Relaxed structures: AuGa2 on ZnS(001)

The contact is strained to fit the semiconductor's face, in one or more orientations, and the learned potential PET-MAD chose the terminations. DFT then relaxed each cell, with the semiconductor's middle held.

A periodic cell with two interfaces (Au15Ga40S61Zn54), relaxed in r2SCAN:
170
Lattice="-7.6198 0 0 -3.8099 -11.4297 0 3.1016 2.3395 38.8986" pbc="T T T"
S -7.62 -9.525 0.674
S -3.81 -9.525 0.674
S -7.62 -5.715 0.674
S -3.81 -5.715 0.674
S -7.62 -1.905 0.674
S -3.81 -1.905 0.674
Zn -9.525 -9.525 2.021
Zn -5.715 -9.525 2.021
Zn -5.715 -5.715 2.021
Zn -1.905 -5.715 2.021
Zn -5.715 -1.905 2.021
Zn -1.905 -1.905 2.021
S -9.525 -7.62 3.368
S -5.715 -7.62 3.368
S -5.715 -3.81 3.368
S -1.905 -3.81 3.368
S -5.715 0 3.368
S -1.905 0 3.368
Zn -7.62 -7.62 4.715
Zn -3.81 -7.62 4.715
Zn -7.62 -3.81 4.715
Zn -3.81 -3.81 4.715
Zn -3.81 0 4.715
Zn 0 0 4.715
S -7.617 -9.514 6.068
S -3.816 -9.517 6.063
S -7.621 -5.714 6.071
S -3.8 -5.711 6.064
S -7.627 -1.908 6.058
S -3.802 -1.905 6.063
Zn -9.528 -9.472 7.403
Zn -5.715 -9.51 7.422
Zn -5.706 -5.699 7.403
Zn -1.904 -5.706 7.427
Zn -5.718 -1.917 7.388
Zn -1.901 -1.896 7.42
S -5.737 0.015 8.687
S -9.539 -7.594 8.803
S -5.689 -7.589 8.766
S -5.696 -3.802 8.763
S -1.891 -3.8 8.78
S -1.909 0.011 8.763
Zn -3.875 -0.008 10.041
Zn -7.587 -7.584 10.1
Zn -7.597 -3.784 10.117
Zn -3.795 -3.814 10.126
Zn 0.035 0.076 10.076
Zn -3.832 -7.578 10.185
S -7.616 -9.537 11.362
S -3.839 -1.888 11.444
S 0.035 -1.833 11.405
S -3.855 -9.511 11.502
S -7.603 -5.683 11.481
S -3.776 -5.658 11.56
Ga -9.488 -9.186 12.836
Ga -5.733 -2.06 12.934
Ga -1.884 -1.522 12.949
Ga -5.821 -10.332 12.959
Ga -5.737 -5.596 12.986
Ga -1.826 -5.419 13.211
S -5.528 0.131 13.86
Au -6.43 -8.533 14.563
Au -9.155 -7.49 14.64
Au -6.254 -3.72 14.682
Au -1.656 -3.348 14.684
Ga -3.887 -8.481 15.393
Au -5.196 -6.274 15.362
Ga -3.823 0.93 15.55
Ga -7.861 -5.619 15.852
Ga 0.726 0.55 15.882
Ga -3.675 -4.344 16.02
Ga 0.017 -1.858 16.057
Ga -2.684 -1.3 16.103
Ga -5.087 -2.254 16.648
Ga -1.818 -7.996 17.23
Ga -1.711 1.001 17.529
Ga -1.489 -3.939 17.651
Ga -5.299 -6.38 17.896
Au -5.069 0.947 17.858
Au -7.928 -6.207 18.498
Ga -6.743 -2.394 18.603
Au -1.426 -1.379 18.56
Au -4.101 -8.518 18.681
Au -3.85 -4.297 18.72
Ga -3.979 -1.411 18.778
Ga -7.044 -8.66 18.943
Ga 0.46 0.502 19.442
Ga -2.751 -6.506 19.616
Ga -6.4 -4.523 19.75
Ga -4.582 0.588 20.552
Ga -0.692 -1.733 21.149
Ga -8.087 -6.315 21.203
Ga -4.417 -8.769 21.268
Ga -4.188 -4.375 21.315
Au -3.328 -1.847 21.307
Au -7.014 -8.72 21.548
Au 0.677 0.404 22.092
Au -3.015 -6.519 22.278
Au -6.861 -4.201 22.311
Ga -5.699 -1.824 22.3
Ga -2.264 0.367 22.308
Ga -1.79 -8.853 22.479
Ga -1.8 -3.872 22.718
Ga -5.58 -6.665 22.766
Ga -1.877 -7.048 24.592
Ga -5.689 -3.498 24.58
Ga 0.511 0.408 24.641
Ga -3.148 -3.454 24.739
Ga -6.977 -7.086 24.751
Ga -2.014 0.431 24.771
S -2.582 -9.055 25.975
S -6.405 -1.52 25.99
S -6.417 -9.064 26.089
S -2.618 -1.494 26.103
S -2.595 -5.322 26.183
S -6.394 -5.223 26.187
Zn -8.353 -9.131 27.407
Zn -4.459 -9.032 27.39
Zn -0.659 -1.531 27.403
Zn -4.552 -1.434 27.418
Zn -4.503 -5.338 27.521
Zn -0.694 -5.217 27.511
S -0.684 0.436 28.713
S -4.5 -7.223 28.844
S -0.696 -7.202 28.771
S -4.509 -3.358 28.783
S -4.523 0.436 28.791
S -0.696 -3.343 28.851
Zn -6.434 -7.207 30.146
Zn -2.579 0.435 30.094
Zn 1.179 0.436 30.124
Zn -2.574 -7.191 30.152
Zn -6.389 -3.37 30.158
Zn -2.626 -3.355 30.153
S -6.417 -9.111 31.484
S -2.607 -9.099 31.491
S -6.417 -5.289 31.486
S -2.606 -5.275 31.487
S 1.202 -1.459 31.492
S -2.608 -1.448 31.486
Zn -8.321 -9.096 32.834
Zn -4.514 -9.09 32.833
Zn -4.512 -5.283 32.834
Zn -0.702 -5.278 32.834
Zn -4.512 -1.464 32.834
Zn -0.705 -1.47 32.834
S -4.518 -7.185 34.184
S -0.708 -7.185 34.184
S -4.518 -3.375 34.184
S -0.708 -3.375 34.184
S -4.518 0.435 34.184
S -0.708 0.435 34.184
Zn -6.423 -7.185 35.531
Zn -2.613 -7.185 35.531
Zn -6.423 -3.375 35.531
Zn -2.613 -3.375 35.531
Zn -2.613 0.435 35.531
Zn 1.197 0.435 35.531
S -6.423 -9.09 36.878
S -2.613 -9.09 36.878
S -6.423 -5.28 36.878
S -2.613 -5.28 36.878
S -2.613 -1.47 36.878
S 1.197 -1.47 36.878
Zn -8.328 -9.09 38.225
Zn -4.518 -9.09 38.225
Zn -4.518 -5.28 38.225
Zn -0.708 -5.28 38.225
Zn -4.518 -1.47 38.225
Zn -0.708 -1.47 38.225

A periodic cell with two interfaces (Au16Ga35S46Zn40), relaxed in r2SCAN:
137
Lattice="3.8099 7.6198 0 -7.6198 3.8099 0 1.2473 0.8604 37.441" pbc="T T T"
S 0 1.905 0.673
S -3.81 5.715 0.673
S 0 5.715 0.673
S -3.81 9.525 0.673
S 0 9.525 0.673
Zn -1.905 1.905 2.021
Zn -5.715 5.715 2.021
Zn -1.905 5.715 2.021
Zn 1.905 5.715 2.021
Zn -1.905 9.525 2.021
S -5.715 3.81 3.368
S -1.905 3.81 3.368
S 1.905 3.81 3.368
S -1.905 7.62 3.368
S 1.905 7.62 3.368
Zn -3.81 3.81 4.715
Zn 0 3.81 4.715
Zn -3.81 7.62 4.715
Zn 0 7.62 4.715
Zn 3.81 7.62 4.715
S -0.013 1.908 6.066
S -3.818 5.718 6.051
S 0.001 5.717 6.065
S -3.826 9.53 6.061
S -0.001 9.525 6.06
Zn -1.917 1.904 7.429
Zn -5.72 5.748 7.402
Zn -1.914 5.706 7.397
Zn 1.9 5.734 7.434
Zn -1.915 9.538 7.395
S -5.69 3.834 8.725
S -1.964 7.622 8.72
S -1.903 3.821 8.765
S 1.886 3.824 8.779
S 1.879 7.632 8.794
Zn -3.808 3.835 10.112
Zn -0.012 3.836 10.149
Zn -3.829 7.629 10.131
Zn -0.102 7.604 10.084
Zn 3.857 7.689 10.072
S -0.042 9.519 11.41
S -3.791 9.589 11.401
S 0.028 1.93 11.482
S -3.82 5.725 11.494
S -0.089 5.74 11.492
Ga 1.911 6.385 12.836
Ga 1.889 8.993 12.934
Ga -1.909 9.625 12.918
Ga -5.701 5.937 13.043
Ga -1.985 5.462 13.082
Au 1.92 4.32 14.346
Au -2.401 3.323 14.451
Au -6.06 3.936 14.547
Au -1.629 7.618 14.477
Ga -3.525 9.307 15.179
Ga 0.599 6.308 15.361
Ga 0.374 8.866 15.648
Ga -2.125 5.595 15.953
Ga -5.817 6.168 16.099
Au -0.126 4.049 16.429
Ga -4.117 3.79 16.451
Ga -3.237 11.62 17.009
Au -1.734 9.282 17.278
Ga -1.551 2.292 17.465
Au 1.851 7.295 17.453
Ga -4.351 8.775 17.71
Au -3.825 6.182 17.818
Ga 0.4 5.404 18.549
Ga -0.261 7.981 18.974
Ga -3.675 3.788 19.113
Ga -5.95 5.95 19.343
Ga 3.617 7.743 19.629
Ga -2.005 6.09 19.737
Ga -2.44 9.319 19.917
Au 1.633 9.466 20.002
Ga 2.631 4.634 20.278
Ga -0.389 3.756 20.398
Au -5.502 3.937 21.07
Au -2.989 7.517 21.762
Ga 2.02 7.755 21.92
Ga -2.278 4.906 22.149
Au 1.055 5.389 22.069
Ga 0.335 10.226 22.148
Ga -4.733 5.805 22.843
Ga 0.408 2.747 22.949
Ga -0.663 7.136 22.885
Ga -2.882 10.13 22.941
Au 3.293 8.218 24.034
Au -4.484 8.318 24.078
Au -0.655 4.794 24.196
Au -0.689 9.205 24.268
S -4.476 4.434 24.912
Ga 1.35 8.503 25.614
Ga -2.608 8.498 25.733
Ga 1.312 4.65 25.757
Ga -6.573 4.601 25.932
Ga -2.395 4.661 25.9
S -2.519 2.758 27.348
S 1.255 2.75 27.335
S -2.558 6.61 27.314
S 1.259 6.567 27.268
S -2.602 10.336 27.401
Zn -0.627 6.585 28.645
Zn -0.641 2.775 28.71
Zn -4.457 6.564 28.681
Zn 3.097 6.565 28.705
Zn -0.637 10.376 28.67
S -4.461 4.662 30.022
S -0.651 4.691 30.026
S -4.476 8.465 30.038
S -0.648 8.47 30.021
S 3.149 8.48 30.04
Zn -6.368 4.668 31.379
Zn -2.557 4.671 31.378
Zn 1.244 4.67 31.387
Zn -2.558 8.479 31.374
Zn 1.245 8.481 31.385
S -2.563 2.765 32.726
S 1.247 2.765 32.726
S -2.563 6.575 32.726
S 1.247 6.575 32.726
S -2.563 10.385 32.726
Zn -0.658 2.765 34.073
Zn -4.468 6.575 34.073
Zn -0.658 6.575 34.073
Zn 3.152 6.575 34.073
Zn -0.658 10.385 34.073
S -4.468 4.67 35.42
S -0.658 4.67 35.42
S -4.468 8.48 35.42
S -0.658 8.48 35.42
S 3.152 8.48 35.42
Zn -6.373 4.67 36.767
Zn -2.563 4.67 36.767
Zn 1.247 4.67 36.767
Zn -2.563 8.48 36.767
Zn 1.247 8.48 36.767
